Relaxed point defects in PbSr3O4 (R3m)

Each is one defect in a periodic cell, named by the atoms that it adds and removes. Nearby atoms may have rearranged, and its site needn't be the most stable one. Unless it was free, the lattice is the bulk crystal's, which may come from another functional.

One O vacancy (O31Pb8Sr24, charge +2), loosely relaxed in r2SCAN:
63
Lattice="-7.3752 -4.2581 -5.9293 -7.3752 4.2581 5.9293 0 8.5161 -5.9293" pbc="T T T"
Pb -7.382 4.284 -11.813
O -9.016 5.204 -10.52
Pb -7.375 0 -8.874
Sr -9.215 3.183 -8.886
Sr -5.549 3.19 -8.895
Sr -7.391 6.349 -8.94
Pb -11.006 6.375 -8.902
Pb -3.689 6.393 -8.824
O -9.007 0.952 -7.555
O -9.423 7.331 -7.566
O -2.088 7.326 -7.58
O -7.364 4.258 -7.39
Sr -11.189 8.433 -6.036
Pb -7.224 8.432 -6.034
Sr -9.204 -1.047 -5.944
Sr -5.542 -1.049 -5.942
Pb -11.044 2.124 -5.921
Sr -7.374 2.109 -5.937
Pb -3.716 2.127 -5.882
Sr -12.895 5.287 -5.906
Sr -9.224 5.307 -5.945
Sr -5.518 5.277 -5.922
Sr -1.839 5.327 -5.896
O -11.063 0.24 -4.604
O -12.7 3.081 -4.607
O -9.426 3.075 -4.598
O -5.323 3.089 -4.584
O -2.058 3.066 -4.616
O -14.736 6.635 -4.616
O -7.407 6.706 -4.648
O -7.365 -0.008 -4.422
O -11.031 6.426 -4.425
O -3.7 6.394 -4.436
Sr -12.887 1.106 -3.002
Sr -9.217 1.065 -2.982
Sr -5.511 1.104 -3.012
Sr -1.843 1.097 -2.963
Sr -11.085 4.223 -2.999
Pb -7.334 4.228 -2.971
Sr -5.533 7.454 -2.964
Sr -3.672 4.262 -2.949
Sr -9.226 7.291 -2.848
O -13.103 5.201 -1.65
O -11.052 8.787 -1.662
O -12.688 -1.183 -1.649
O -5.416 -1.122 -1.577
O -14.735 2.36 -1.646
O -7.377 2.372 -1.64
O -9.005 5.204 -1.645
O -5.759 5.211 -1.639
O -3.699 8.77 -1.648
O -3.686 2.119 -1.456
O -7.405 8.532 -1.499
O -11.027 2.108 -1.422
Sr -9.212 3.353 -0.111
Sr -3.641 0.014 0.016
Sr -5.527 3.207 -0.015
Sr -7.338 6.396 0.03
O -5.845 0.945 1.3
O -13.084 0.958 1.332
O -11.055 4.471 1.34
O -7.396 4.212 1.51
Sr -7.237 2.216 3.085

One O vacancy (O31Pb8Sr24, charge +1, atomic moments summing to 0.4 μB), loosely relaxed in r2SCAN:
63
Lattice="-7.3752 -4.2581 -5.9293 -7.3752 4.2581 5.9293 0 8.5161 -5.9293" pbc="T T T"
Pb -7.393 4.285 -11.812
O -7.372 2.373 -10.54
O -9.033 5.214 -10.51
Pb -7.384 0.01 -8.866
Sr -9.213 3.199 -8.896
Sr -5.542 3.197 -8.904
Pb -11.021 6.373 -8.898
O -5.734 0.947 -7.571
O -9.017 0.956 -7.557
O -11.067 4.502 -7.572
O -9.425 7.336 -7.568
O -7.362 4.264 -7.392
Sr -5.519 5.345 -5.957
Sr -11.168 8.453 -6.01
Sr -5.543 -1.053 -5.932
Pb -11.044 2.122 -5.92
Sr -7.376 2.121 -5.936
Pb -3.716 2.144 -5.884
Sr -12.894 5.301 -5.912
Sr -9.217 5.322 -5.947
Pb -7.488 8.583 -5.801
O -5.724 -3.301 -4.596
O -11.059 0.237 -4.604
O -12.699 3.079 -4.606
O -9.428 3.079 -4.599
O -5.337 3.096 -4.581
O -2.053 3.074 -4.607
O -7.404 6.652 -4.595
O -7.377 0 -4.43
O -11.043 6.402 -4.428
O -3.691 6.39 -4.444
Sr -7.356 -2.129 -2.97
Sr -12.891 1.097 -2.997
Sr -9.215 1.067 -2.968
Sr -5.523 1.052 -2.976
Sr -1.852 1.081 -2.968
Sr -11.084 4.231 -2.991
Pb -7.339 4.233 -2.968
Sr -3.685 4.254 -2.963
Sr -5.532 7.452 -2.978
Pb -10.96 10.596 -2.984
Sr -9.229 7.322 -2.86
O -5.201 -1.25 -1.787
O -11.041 8.749 -1.657
O -12.696 -1.175 -1.638
O -14.742 2.364 -1.647
O -7.373 2.363 -1.638
O -9.011 5.2 -1.64
O -5.748 5.206 -1.638
O -9.405 11.584 -1.648
O -3.692 2.117 -1.462
O -7.375 8.519 -1.482
O -11.051 2.12 -1.444
Sr -9.22 3.321 -0.084
Sr -3.697 -0.015 -0.022
Sr -5.534 3.198 -0.012
Sr -1.837 3.202 -0.014
Sr -7.348 6.39 0.017
Sr -9.216 9.583 -0.004
O -5.781 0.956 1.333
O -11.058 4.488 1.322
O -7.383 4.236 1.503
Sr -7.264 2.205 3.069

One Sr vacancy (O32Pb8Sr23, charge -2), relaxed in r2SCAN:
63
Lattice="-7.3752 -4.2581 -5.9293 -7.3752 4.2581 5.9293 0 8.5161 -5.9293" pbc="T T T"
O -5.739 5.041 -10.416
Sr -9.18 3.208 -8.901
O -5.811 1.073 -7.739
O -5.325 7.337 -7.561
O -12.703 7.347 -7.534
O -9.419 7.318 -7.525
O -7.377 4.26 -7.376
Sr -9.068 -1.057 -5.965
Sr -7.307 1.999 -5.962
Sr -5.531 5.312 -5.95
Pb -7.318 -4.204 -5.895
Pb -11.047 2.123 -5.865
Pb -3.704 2.052 -5.894
Sr -12.88 5.341 -5.91
Sr -9.224 5.315 -5.928
O -2.09 3.101 -4.676
O -9.012 -3.293 -4.597
O -12.713 3.089 -4.561
O -9.428 3.098 -4.591
O -5.337 3.069 -4.599
O -7.365 6.621 -4.605
O -9.013 9.469 -4.576
O -5.734 9.459 -4.601
O -3.543 0.312 -4.488
O -11.039 6.373 -4.416
O -3.69 6.387 -4.424
O -7.494 0.069 -4.323
Sr -7.305 -2.111 -3.065
Sr -5.51 0.995 -3.07
Pb -3.709 -2.113 -2.992
Sr -9.227 1.071 -2.973
Sr -3.68 4.218 -2.967
Pb -0.016 4.269 -2.985
Sr -9.216 7.441 -2.977
Sr -12.892 7.453 -2.953
Sr -5.532 7.454 -2.97
Pb -11.036 -2.09 -2.923
Pb -7.392 4.219 -2.923
Sr -12.912 1.163 -2.847
Sr -11.148 4.217 -2.844
O -0.139 2.364 -1.812
O -3.69 8.749 -1.651
O -11.053 8.76 -1.656
O -9.432 11.58 -1.652
O -7.353 2.366 -1.601
O -9.019 5.209 -1.608
O -5.738 5.213 -1.645
O -1.668 5.225 -1.631
O -10.92 2.047 -1.543
O -7.359 8.505 -1.46
O -3.69 2.128 -1.445
Pb -7.389 0.011 0.008
Sr -3.677 0.006 -0.016
Sr -11.113 0.085 0.016
Sr -9.313 3.197 0.011
Sr -5.525 3.205 0.002
Sr -7.375 6.357 0.024
Sr -9.232 9.588 -0.028
O -7.413 10.9 1.247
O -3.701 4.485 1.332
O -7.351 4.242 1.513
Sr -7.362 2.133 2.958
Sr -9.213 5.313 2.976

One Pb vacancy (O32Pb7Sr24, charge -2), loosely relaxed in r2SCAN:
63
Lattice="-7.3752 -4.2581 -5.9293 -7.3752 4.2581 5.9293 0 8.5161 -5.9293" pbc="T T T"
O -7.374 2.073 -10.316
O -5.483 5.348 -10.322
O -9.269 5.351 -10.317
O -7.376 4.256 -7.4
Sr -7.376 2.092 -5.982
Sr -9.253 5.334 -5.977
Sr -5.501 5.337 -5.979
Pb -11.057 2.135 -5.925
Pb -3.695 2.132 -5.924
Pb -7.376 8.517 -5.921
O -9.411 3.08 -4.602
O -5.34 3.082 -4.604
O -7.376 6.606 -4.612
O -7.378 0.002 -4.438
O -11.059 6.383 -4.435
O -3.693 6.383 -4.435
Sr -7.373 -2.194 -3.06
Sr -12.963 7.484 -3.059
Sr -1.788 7.482 -3.06
Pb -11.044 -2.135 -2.978
Pb -3.71 -2.14 -2.98
Sr -9.248 1.038 -2.988
Sr -5.504 1.039 -2.995
Sr -11.095 4.242 -2.993
Sr -3.656 4.241 -2.992
Pb -7.376 4.263 -2.95
Sr -9.223 7.484 -2.991
Sr -5.53 7.483 -2.991
O -7.375 2.349 -1.655
O -9.419 -1.167 -1.626
O -5.33 -1.163 -1.626
O -13.1 5.191 -1.63
O -9.026 5.212 -1.646
O -5.726 5.211 -1.646
O -1.652 5.189 -1.629
O -11.041 8.742 -1.627
O -3.708 8.741 -1.631
O -11.06 2.128 -1.483
O -3.695 2.128 -1.483
O -7.376 8.51 -1.481
Sr -11.169 -0.007 -0.015
Sr -3.58 -0.006 -0.014
Sr -12.965 3.105 -0.017
Sr -1.787 3.102 -0.018
Sr -9.22 3.189 -0.014
Sr -5.532 3.191 -0.01
Sr -7.376 6.385 -0.013
Sr -9.17 9.677 -0.015
Sr -5.579 9.674 -0.016
O -9.022 0.954 1.318
O -5.728 0.952 1.316
O -11.064 4.478 1.306
O -3.686 4.481 1.306
O -9.421 7.341 1.306
O -5.331 7.34 1.308
O -7.378 4.256 1.474
Pb -7.376 8.531 2.949
Sr -7.374 2.182 3.027
Sr -9.171 5.296 3.026
Sr -5.579 5.292 3.023
O -9.325 3.137 4.353
O -5.428 3.136 4.359
O -7.375 6.504 4.353

One interstitial O atom (O33Pb8Sr24, charge -2), loosely relaxed in r2SCAN:
65
Lattice="-7.3752 -4.2581 -5.9293 -7.3752 4.2581 5.9293 0 8.5161 -5.9293" pbc="T T T"
O -8.986 5.198 -10.531
Pb -7.366 0.002 -8.858
Sr -9.205 3.205 -8.906
Pb -3.732 6.346 -8.898
Sr -7.41 6.373 -8.903
O -8.958 1.019 -7.555
O -11.044 4.485 -7.553
O -5.47 7.032 -7.604
O -12.688 7.346 -7.552
O -2.131 7.328 -7.557
O -7.386 4.214 -7.402
Sr -9.192 5.371 -5.968
Sr -9.162 -1.043 -5.946
Sr -7.365 2.134 -5.925
Sr -5.534 5.312 -5.915
Sr -1.873 5.309 -5.945
Sr -3.654 8.497 -5.936
Pb -0.005 8.508 -5.927
O -9.453 3.088 -4.656
O -11.051 0.247 -4.609
O -12.696 3.087 -4.606
O -5.312 3.088 -4.618
O -14.737 6.609 -4.61
O -7.328 6.46 -4.518
O -7.358 0.006 -4.436
O -11.048 6.386 -4.446
O -3.664 6.384 -4.419
O -5.932 9.35 -4.114
Sr -9.248 1.035 -2.978
Sr -12.878 1.06 -2.979
Sr -5.498 1.071 -3.007
Pb -7.429 4.235 -2.965
Sr -3.664 4.25 -2.99
Sr -11.038 4.251 -2.981
Sr -12.895 7.467 -2.989
Sr -9.141 7.49 -3.019
Pb -3.776 10.587 -2.994
Sr -5.551 7.368 -2.911
Sr -7.452 10.665 -2.908
O -9.473 -1.212 -1.712
O -7.699 2.378 -1.68
O -13.093 5.215 -1.658
O -9.039 5.273 -1.66
O -11.015 8.682 -1.663
O -14.655 2.361 -1.634
O -3.287 2.359 -1.616
O -5.779 5.133 -1.627
O -11.099 2.132 -1.471
O -7.403 8.494 -1.358
O -5.452 1.101 -0.751
Sr -11.004 -0.01 -0.033
Pb -7.23 0.083 0.04
Sr -12.896 3.192 0.001
Sr -9.219 3.186 0.013
Sr -5.537 3.222 -0.007
Pb -11.05 6.391 -0.012
Sr -7.392 6.36 -0.015
Pb -3.694 6.379 0.003
Sr -5.518 9.584 -0.023
O -13.114 0.915 1.273
O -11.041 4.484 1.305
O -9.405 7.342 1.273
O -9.127 1.062 1.419
O -7.364 4.277 1.516
Sr -9.217 5.34 2.942

One interstitial O atom (O33Pb8Sr24, charge -1, atomic moments summing to 0.9 μB), loosely relaxed in r2SCAN:
65
Lattice="-7.3752 -4.2581 -5.9293 -7.3752 4.2581 5.9293 0 8.5161 -5.9293" pbc="T T T"
Pb -7.381 4.259 -11.848
O -9.005 5.192 -10.537
Pb -7.37 -0.004 -8.868
Sr -9.202 3.197 -8.914
Sr -7.398 6.367 -8.904
O -5.371 7.009 -7.694
O -8.979 0.988 -7.568
O -2.126 7.317 -7.562
O -11.027 4.499 -7.545
O -7.388 4.217 -7.398
Sr -9.206 5.353 -5.963
Sr -3.669 8.486 -5.954
Sr -9.191 -1.05 -5.947
Sr -7.378 2.12 -5.934
Pb -3.692 2.118 -5.922
Sr -12.896 5.326 -5.938
Sr -5.509 5.295 -5.95
Sr -1.859 5.312 -5.923
Pb -7.239 8.587 -5.74
O -12.687 3.088 -4.609
O -9.449 3.083 -4.65
O -5.339 3.088 -4.606
O -14.732 6.617 -4.609
O -7.309 6.6 -4.621
O -7.369 -0.008 -4.446
O -11.047 6.387 -4.431
O -3.679 6.379 -4.422
O -5.845 9.391 -4.089
Sr -9.241 1.046 -2.987
Sr -12.893 1.074 -2.982
Sr -5.53 1.064 -3.033
Sr -11.05 4.241 -2.975
Sr -3.677 4.236 -2.976
Pb -7.433 4.291 -2.984
Sr -12.908 7.466 -2.984
Sr -9.185 7.467 -2.969
Pb -11.058 10.567 -2.982
Pb -3.742 10.608 -2.963
Sr -5.501 7.392 -2.872
Sr -7.408 10.688 -2.867
O -7.679 2.478 -1.772
O -13.103 5.213 -1.661
O -12.671 -1.159 -1.615
O -9.395 -1.165 -1.641
O -3.402 2.281 -1.572
O -14.697 2.36 -1.64
O -5.791 5.142 -1.63
O -9.046 5.293 -1.65
O -11.003 8.664 -1.648
O -11.095 2.123 -1.469
O -7.408 8.487 -1.37
O -5.571 1.041 -0.763
Sr -11.027 -0.014 -0.026
Sr -12.907 3.189 -0.015
Sr -9.227 3.221 -0.02
Sr -5.542 3.222 -0.032
Sr -7.391 6.371 0.017
Pb -3.685 6.373 0.008
O -13.119 0.926 1.28
O -8.986 1.012 1.305
O -11.059 4.46 1.322
O -3.694 4.497 1.315
O -9.428 7.333 1.298
O -7.365 4.254 1.508
Sr -9.225 5.332 2.94

One interstitial Sr atom (O32Pb8Sr25, charge +2), loosely relaxed in r2SCAN:
65
Lattice="-7.3752 -4.2581 -5.9293 -7.3752 4.2581 5.9293 0 8.5161 -5.9293" pbc="T T T"
Sr -5.561 3.195 -8.884
Sr -7.414 6.357 -8.917
Pb -11.078 6.378 -8.223
O -5.343 7.227 -7.713
O -5.751 0.938 -7.573
O -3.698 4.484 -7.58
O -7.408 4.258 -7.383
O -11.075 4.4 -7.253
O -12.784 7.364 -7.247
O -9.373 7.361 -7.248
Sr -8.814 -0.84 -6.206
Sr -3.696 8.032 -6.2
Sr -5.569 5.259 -5.955
Pb -3.699 2.123 -5.938
Sr -7.349 2.168 -5.947
Pb -7.384 8.512 -5.928
Pb -0.017 8.509 -5.925
Sr -12.975 5.278 -5.783
Sr -9.177 5.278 -5.782
Sr -11.077 8.573 -5.78
O -5.837 -3.302 -4.603
O -9.467 2.984 -4.6
O -5.34 3.076 -4.624
O -7.332 6.679 -4.609
O -0.069 6.677 -4.606
O -7.363 0.001 -4.468
O -3.701 6.348 -4.468
O -11.076 6.376 -4.364
Pb -14.678 4.302 -3.069
Pb -7.474 4.302 -3.077
Pb -11.077 10.539 -3.072
Sr -9.263 1.039 -2.988
Sr -5.542 1.059 -3.023
Sr -11.073 4.232 -2.954
Sr -3.699 4.246 -3.014
Sr -9.214 7.451 -2.957
Sr -5.549 7.478 -2.994
Sr -1.851 7.478 -2.995
Sr -7.364 10.613 -2.99
O -7.479 2.402 -1.795
O -5.838 5.257 -1.787
O -1.563 5.257 -1.781
O -9.432 11.483 -1.786
O -9.02 5.197 -1.646
O -11.075 2.098 -1.452
O -3.701 2.118 -1.541
O -7.368 8.516 -1.454
Sr -5.964 3.424 -0.282
Sr -12.856 3.194 -0.021
Sr -9.295 3.193 -0.023
Sr -7.425 6.428 -0.019
Pb -3.702 6.373 0.006
Sr -9.206 9.516 -0.024
Sr -3.707 2.126 0.809
O -8.943 0.955 1.324
O -5.669 0.994 1.306
O -1.74 0.996 1.304
O -3.7 4.388 1.311
O -11.074 4.476 1.3
O -5.309 7.246 1.331
O -9.431 7.334 1.305
O -7.411 4.26 1.461
Sr -9.233 5.318 2.905
Sr -5.51 5.299 2.938
O -7.295 6.658 4.138

One interstitial Sr atom (O32Pb8Sr25, charge +1, atomic moments summing to 0.6 μB), loosely relaxed in r2SCAN:
65
Lattice="-7.3752 -4.2581 -5.9293 -7.3752 4.2581 5.9293 0 8.5161 -5.9293" pbc="T T T"
O -9.123 5.258 -10.437
Sr -5.562 3.195 -8.898
Pb -11.08 6.38 -7.931
O -5.751 0.938 -7.582
O -7.396 4.251 -7.383
Sr -8.881 -0.871 -6.208
Sr -3.7 8.106 -6.205
Sr -7.358 2.16 -5.963
Sr -5.565 5.271 -5.969
Pb -3.7 2.124 -5.941
Sr -9.169 5.275 -5.802
Sr -11.077 8.585 -5.799
O -5.799 -3.319 -4.633
O -9.461 3.023 -4.631
O -5.336 3.073 -4.617
O -2.061 3.072 -4.619
O -7.36 6.655 -4.635
O -0.041 6.655 -4.633
O -7.351 0.012 -4.51
O -11.073 0.115 -4.509
O -3.702 6.334 -4.511
O -5.655 9.512 -4.516
O -11.078 6.375 -4.308
Pb -7.469 4.299 -3.079
Pb -11.076 10.546 -3.08
Sr -7.418 -2.154 -3.002
Sr -9.263 1.036 -3.001
Sr -5.546 1.054 -3.023
Sr -11.073 4.229 -2.969
Sr -3.699 4.255 -3.018
Sr -9.215 7.451 -2.971
Sr -5.542 7.482 -3.004
Sr -1.859 7.481 -3.007
O -5.332 -1.275 -1.787
O -7.457 2.401 -1.792
O -5.828 5.239 -1.786
O -1.57 5.241 -1.783
O -9.022 5.197 -1.651
O -11.073 8.742 -1.66
O -11.077 2.112 -1.453
O -7.382 8.51 -1.455
O -9.107 -1.004 -1.44
O -3.702 2.119 -1.437
O -3.7 8.361 -1.431
Sr -5.895 3.385 -0.28
Pb -7.371 0.001 -0.021
Pb -0.036 0.005 -0.016
Sr -12.872 3.189 -0.036
Sr -9.278 3.187 -0.037
Sr -7.413 6.419 -0.036
Pb -3.701 6.354 -0.014
Sr -9.21 9.531 -0.038
Sr -5.61 9.531 0.128
Sr -3.701 2.12 1.042
O -8.977 0.938 1.296
O -11.073 4.482 1.304
O -5.312 7.281 1.301
O -7.427 4.27 1.418
Sr -7.355 2.104 2.925
Sr -9.229 5.312 2.907
Sr -5.513 5.292 2.926
Pb -7.308 8.557 2.853
O -9.443 2.982 4.141
O -7.316 6.659 4.139
O -5.676 3.258 4.493

One interstitial Pb atom (O32Pb9Sr24, charge +4), loosely relaxed in r2SCAN:
65
Lattice="-7.3752 -4.2581 -5.9293 -7.3752 4.2581 5.9293 0 8.5161 -5.9293" pbc="T T T"
Pb -7.377 4.275 -11.817
Sr -9.176 3.206 -8.852
O -7.344 4.28 -7.43
Sr -7.426 2.17 -5.996
Sr -9.226 5.313 -5.979
Sr -9.15 -1.007 -5.929
Pb -11.056 2.149 -5.947
Pb -3.682 2.199 -5.919
Sr -5.547 5.372 -5.927
Pb -7.362 8.535 -5.887
Sr -3.686 8.687 -5.398
O -5.329 3.186 -4.695
O -8.91 -3.248 -4.561
O -9.42 3.089 -4.639
O -7.35 6.616 -4.641
O -7.38 0.042 -4.466
O -3.684 0.274 -4.487
O -11.054 6.412 -4.469
O -12.853 9.495 -4.481
O -9.265 9.493 -4.483
O -3.679 6.417 -4.424
Pb -11.059 9.814 -3.269
Sr -5.873 1.427 -3.108
Sr -7.391 -2.09 -2.955
Sr -12.825 1.094 -3.023
Sr -9.291 1.094 -3.023
Sr -11.061 4.25 -3.025
Sr -3.684 4.33 -3.016
Sr -12.995 7.289 -2.999
Sr -9.121 7.293 -2.992
Pb -11.058 -2.069 -2.942
Pb -14.675 4.319 -2.944
Pb -7.438 4.322 -2.944
Sr -5.565 7.458 -2.93
Pb -3.684 -0.366 -2.358
O -9.396 -1.165 -1.695
O -5.746 5.188 -1.682
O -1.619 5.184 -1.686
O -3.686 8.784 -1.72
O -3.681 1.82 -1.587
O -14.649 2.405 -1.611
O -7.469 2.406 -1.614
O -13.071 5.224 -1.616
O -9.047 5.221 -1.62
O -11.061 8.422 -1.568
O -11.056 2.143 -1.488
O -7.388 8.538 -1.5
O -5.624 -0.824 -1.383
O -1.743 -0.824 -1.381
Sr -11.06 -0.099 -0.195
Sr -7.319 6.427 -0.07
Sr -12.893 3.234 -0.036
Sr -9.221 3.232 -0.038
Sr -5.594 3.25 0.001
Sr -9.193 9.625 -0.007
Sr -5.515 9.574 -0.044
O -3.685 4.486 1.238
O -9.413 7.446 1.237
O -5.322 7.343 1.283
O -7.398 10.872 1.289
O -5.834 1.013 1.372
O -7.357 4.301 1.462
Sr -8.866 5.687 2.821
Sr -7.356 2.17 2.974
O -5.348 3.092 4.231

One interstitial Pb atom (O32Pb9Sr24, charge +2), loosely relaxed in r2SCAN:
65
Lattice="-7.3752 -4.2581 -5.9293 -7.3752 4.2581 5.9293 0 8.5161 -5.9293" pbc="T T T"
Pb -7.383 4.262 -11.847
O -9.063 5.236 -10.463
Sr -5.546 3.198 -8.879
Pb -11.063 6.385 -8.123
O -5.741 0.944 -7.579
O -7.391 4.263 -7.377
O -11.062 4.383 -7.235
O -12.788 7.384 -7.227
O -9.338 7.383 -7.227
Sr -8.836 -0.844 -6.233
Sr -3.685 8.066 -6.233
Sr -7.341 2.165 -5.951
Sr -5.548 5.269 -5.954
Pb -11.063 2.12 -5.913
Pb -7.366 8.521 -5.918
Sr -12.983 5.273 -5.762
Sr -9.142 5.273 -5.761
Sr -11.063 8.606 -5.757
O -5.824 -3.298 -4.603
O -9.457 2.993 -4.6
O -5.335 3.081 -4.635
O -7.322 6.685 -4.609
O -0.053 6.685 -4.608
O -7.362 0.006 -4.475
O -11.062 0.167 -4.538
O -3.688 6.368 -4.476
O -5.691 9.492 -4.532
O -11.063 6.382 -4.374
Pb -14.67 4.305 -3.072
Pb -7.457 4.306 -3.074
Pb -11.063 10.549 -3.077
Sr -7.391 -2.14 -2.978
Sr -9.238 1.05 -2.978
Sr -5.524 1.066 -3.034
Sr -3.687 4.248 -3.035
Sr -9.204 7.457 -2.951
Sr -5.535 7.47 -2.982
Sr -1.842 7.468 -2.983
Sr -7.36 10.631 -2.978
Sr -11.063 4.238 -2.948
O -5.333 -1.283 -1.796
O -7.465 2.405 -1.8
O -5.822 5.265 -1.795
O -1.554 5.264 -1.793
O -9.01 5.201 -1.651
O -11.063 8.751 -1.656
O -3.686 2.127 -1.613
O -11.062 2.108 -1.445
O -7.361 8.52 -1.445
Sr -5.917 3.418 -0.307
Sr -12.859 3.201 -0.024
Sr -9.268 3.204 -0.023
Pb -11.063 6.387 -0.011
Sr -7.41 6.421 -0.021
Sr -9.203 9.529 -0.024
Pb -3.69 2.119 0.994
O -8.928 0.961 1.324
O -11.064 4.478 1.287
O -9.415 7.341 1.294
O -5.295 7.252 1.329
O -7.386 4.262 1.455
Sr -9.227 5.325 2.892
Sr -5.512 5.311 2.95
O -9.416 2.975 4.131
O -7.287 6.662 4.13

One interstitial Pb atom (O32Pb9Sr24, charge +3, atomic moments summing to 0.9 μB), loosely relaxed in r2SCAN:
65
Lattice="-7.3752 -4.2581 -5.9293 -7.3752 4.2581 5.9293 0 8.5161 -5.9293" pbc="T T T"
Pb -7.371 4.257 -11.842
Sr -9.171 3.198 -8.859
O -8.982 0.955 -7.615
O -7.351 4.266 -7.425
Sr -7.417 2.161 -5.999
Sr -9.222 5.31 -5.978
Sr -9.17 -1.007 -5.946
Pb -11.057 2.141 -5.937
Pb -3.684 2.174 -5.933
Sr -5.543 5.368 -5.935
Pb -7.369 8.515 -5.912
Sr -3.683 8.701 -5.377
O -5.327 3.182 -4.693
O -8.907 -3.26 -4.574
O -3.682 0.24 -4.564
O -9.421 3.084 -4.638
O -7.352 6.605 -4.634
O -7.382 0.046 -4.455
O -11.058 6.374 -4.478
O -12.832 9.46 -4.47
O -9.284 9.46 -4.471
O -3.681 6.429 -4.424
Pb -11.058 9.912 -3.254
Sr -5.874 1.437 -3.118
Sr -7.382 -2.108 -2.97
Sr -12.83 1.087 -3.011
Sr -9.287 1.09 -3.008
Sr -11.058 4.245 -3.017
Pb -14.68 4.327 -2.955
Pb -7.437 4.329 -2.954
Sr -3.683 4.317 -2.999
Sr -12.978 7.312 -3.007
Sr -9.14 7.313 -3.006
Pb -11.058 -2.073 -2.938
Sr -5.57 7.454 -2.933
Pb -3.683 -0.272 -2.307
O -9.401 -1.183 -1.697
O -5.758 5.213 -1.684
O -3.684 8.769 -1.713
O -14.652 2.417 -1.625
O -7.461 2.417 -1.626
O -13.077 5.219 -1.626
O -9.041 5.22 -1.626
O -11.059 8.456 -1.621
O -11.059 2.139 -1.487
O -3.685 2.094 -1.488
O -7.389 8.525 -1.499
O -5.67 -0.93 -1.378
O -1.695 -0.93 -1.378
Sr -11.058 -0.097 -0.165
Sr -7.324 6.42 -0.071
Sr -12.899 3.226 -0.029
Sr -9.217 3.223 -0.032
Sr -5.573 3.254 -0.012
Sr -9.198 9.623 -0.008
Sr -5.519 9.568 -0.048
O -9.416 7.439 1.235
O -3.681 4.498 1.279
O -5.319 7.341 1.289
O -7.392 10.862 1.295
O -5.834 0.998 1.356
O -7.364 4.306 1.475
Sr -8.868 5.698 2.815
Sr -7.358 2.152 2.958
O -5.339 3.075 4.233

One interstitial Pb atom (O32Pb9Sr24, charge +1, atomic moments summing to 0.7 μB), relaxed in r2SCAN:
65
Lattice="-7.3752 -4.2581 -5.9293 -7.3752 4.2581 5.9293 0 8.5161 -5.9293" pbc="T T T"
O -9.06 5.22 -10.356
Sr -5.56 3.206 -8.898
Pb -11.063 6.401 -7.733
O -7.382 4.258 -7.372
O -11.063 4.142 -7.322
Sr -9.006 -0.944 -6.229
Sr -3.688 8.261 -6.228
Sr -7.359 2.127 -5.983
Sr -5.523 5.303 -5.985
Sr -9.082 5.243 -5.74
O -5.331 3.076 -4.686
O -5.794 -3.299 -4.619
O -9.442 3.025 -4.615
O -7.334 6.662 -4.622
O -0.042 6.662 -4.622
O -7.387 -0.01 -4.538
O -11.063 0.196 -4.456
O -3.688 6.392 -4.536
O -5.691 9.477 -4.427
O -11.063 6.385 -4.345
Sr -5.527 1.059 -3.088
Pb -7.418 4.282 -3.058
Sr -3.688 4.25 -3.084
Sr -7.387 -2.13 -2.986
Sr -9.223 1.052 -2.989
Sr -11.063 4.226 -2.966
Sr -9.19 7.464 -2.969
Sr -5.523 7.453 -2.984
Sr -1.853 7.455 -2.983
O -5.32 -1.235 -1.779
O -7.41 2.39 -1.786
O -5.783 5.219 -1.775
O -1.593 5.219 -1.775
O -3.688 2.121 -1.703
O -13.127 5.198 -1.683
O -8.999 5.198 -1.683
O -11.063 8.756 -1.687
O -9.098 -0.997 -1.393
O -11.064 2.117 -1.443
O -7.369 8.516 -1.443
Sr -5.744 3.313 -0.299
Sr -12.901 3.205 -0.059
Sr -9.225 3.203 -0.061
Pb -11.064 6.384 -0.054
Sr -7.391 6.386 -0.054
Sr -9.227 9.56 -0.056
Pb -7.35 0.014 0.004
Pb -0.026 0.014 0.004
Pb -3.687 6.367 0.002
Sr -11.062 0.162 0.199
Sr -5.669 9.5 0.19
O -11.063 4.477 1.234
O -9.42 7.334 1.243
O -8.956 0.96 1.311
O -5.308 7.282 1.314
Pb -3.688 2.124 1.44
O -7.364 4.248 1.39
Sr -9.223 5.318 2.842
Pb -11.064 2.077 2.874
Sr -7.363 2.13 2.943
Sr -5.529 5.308 2.94
Pb -7.333 8.54 2.87
O -9.431 3.023 4.15
O -7.341 6.648 4.143
O -5.652 3.261 4.537

O in place of one Sr atom (O33Pb8Sr23, charge +2), relaxed in r2SCAN:
64
Lattice="-7.3752 -4.2581 -5.9293 -7.3752 4.2581 5.9293 0 8.5161 -5.9293" pbc="T T T"
Pb -6.716 -0.356 -7.686
O -8.638 0.728 -7.534
O -7.384 4.277 -7.444
Sr -5.511 5.339 -5.968
Sr -9.249 5.399 -6.004
Sr -7.368 2.262 -5.863
Pb -14.676 8.526 -5.909
O -6.549 -0.123 -5.268
O -9.44 3.106 -4.681
O -5.239 3.099 -4.684
O -7.359 6.641 -4.69
O -1.627 9.4 -4.673
O -13.167 9.291 -4.591
O -11.067 6.403 -4.498
O -3.657 6.375 -4.434
O -7.695 0.11 -4.349
Sr -7.294 -2.156 -3.087
Sr -5.477 0.984 -3.14
Sr -11.022 4.231 -3.031
Sr -3.631 4.24 -3.005
Sr -1.791 7.401 -2.997
Sr -12.877 7.465 -3.005
Sr -9.209 7.474 -3.046
Sr -5.545 7.46 -3.018
Sr -9.302 1.102 -2.945
Pb -7.446 4.322 -2.905
Pb -11.005 10.631 -2.938
Pb -3.765 10.677 -2.904
O -9.493 -1.189 -1.735
O -5.277 -1.212 -1.729
O -7.431 2.439 -1.73
O -5.789 5.204 -1.711
O -3.716 8.804 -1.71
O -10.992 2.089 -1.64
O -11.036 8.68 -1.643
O -3.711 2.132 -1.522
O -9.307 5.404 -1.463
O -7.361 8.518 -1.522
O -12.497 5.678 -1.394
Sr -5.618 3.181 -0.086
Pb -7.39 0.021 -0.044
Sr -3.699 -0.019 -0.046
Sr -11.149 0.146 -0.015
Sr -1.975 3.122 0.033
Sr -9.366 3.198 -0.023
Pb -11.017 6.318 0.02
Sr -7.364 6.407 -0.016
Pb -3.687 6.389 -0.013
Sr -9.197 9.576 -0.049
Sr -5.544 9.57 -0.006
O -9.474 7.35 1.149
O -5.735 0.933 1.249
O -3.727 4.486 1.245
O -5.321 7.338 1.237
O -7.412 10.933 1.167
O -9.026 0.962 1.266
O -10.891 4.639 1.336
O -7.373 4.269 1.446
Sr -7.382 2.118 2.882
Sr -9.201 5.308 2.928
Sr -5.492 5.319 2.902
O -9.321 3.122 4.306
O -5.688 3.273 4.5
O -7.504 5.937 4.588
